Relaxed structures: HfSeS on SnSe2

In the stack, the two sheets are strained by up to about 3% to share a cell.

The stack (Hf13S13Se37Sn12), relaxed in r2SCAN+rVV10:
75
Lattice="13.2663 0 0 6.6331 11.4889 0 0 0 23.5359" pbc="T T F"
Se 2.21 0.001 7.002
Se 8.845 0 7.002
Se 5.527 1.915 7.002
Se 12.161 1.914 7.002
Se 2.21 3.829 7.002
Se 8.844 3.829 7.002
Se 5.528 5.745 7.002
Se 12.161 5.743 7.003
Se 8.844 7.659 7.002
Se 15.478 7.659 7.003
Se 5.528 9.575 7.002
Se 12.16 9.574 7.003
Sn -0.001 0 8.579
Sn 6.633 0 8.579
Sn 3.316 1.914 8.578
Sn 9.951 1.915 8.579
Sn 6.634 3.829 8.576
Sn 13.267 3.829 8.579
Sn 3.316 5.743 8.577
Sn 9.951 5.745 8.578
Sn 6.632 7.66 8.577
Sn 13.266 7.659 8.581
Sn 9.949 9.574 8.58
Sn 16.583 9.575 8.579
Se 7.741 5.741 10.148
Se 4.419 0.001 10.159
Se 7.734 1.911 10.154
Se 14.37 1.917 10.161
Se 4.418 3.834 10.15
Se 11.054 3.824 10.158
Se 14.37 5.748 10.158
Se 4.427 7.664 10.153
Se 11.057 7.657 10.158
Se 7.744 9.574 10.158
Se 14.372 9.574 10.16
Se 17.689 11.487 10.16
S 2.352 0.758 13.536
S 12.046 1.644 13.534
S 8.477 2.53 13.543
S 4.905 3.407 13.549
S 14.597 4.293 13.537
S 11.025 5.181 13.539
S 17.145 6.942 13.545
S 13.575 7.828 13.535
S 10.003 8.716 13.538
S 6.429 9.597 13.538
S 16.129 10.479 13.535
S 12.558 11.365 13.538
S 7.45 6.063 13.55
Hf 0.31 0.17 14.929
Hf 10.005 1.054 14.929
Hf 6.433 1.938 14.93
Hf 2.861 2.821 14.929
Hf 12.556 3.705 14.929
Hf 8.984 4.589 14.93
Hf 5.412 5.472 14.93
Hf 15.107 6.356 14.929
Hf 11.535 7.24 14.929
Hf 7.963 8.124 14.93
Hf 17.659 9.007 14.929
Hf 14.087 9.891 14.929
Hf 10.514 10.775 14.929
Se 7.964 0.465 16.539
Se 4.391 1.347 16.539
Se 14.086 2.232 16.539
Se 10.516 3.116 16.539
Se 6.944 4 16.54
Se 3.371 4.883 16.54
Se 13.066 5.767 16.539
Se 9.495 6.652 16.539
Se 5.922 7.536 16.539
Se 15.617 8.418 16.539
Se 12.045 9.302 16.539
Se 8.474 10.186 16.539
Se 18.168 11.07 16.539
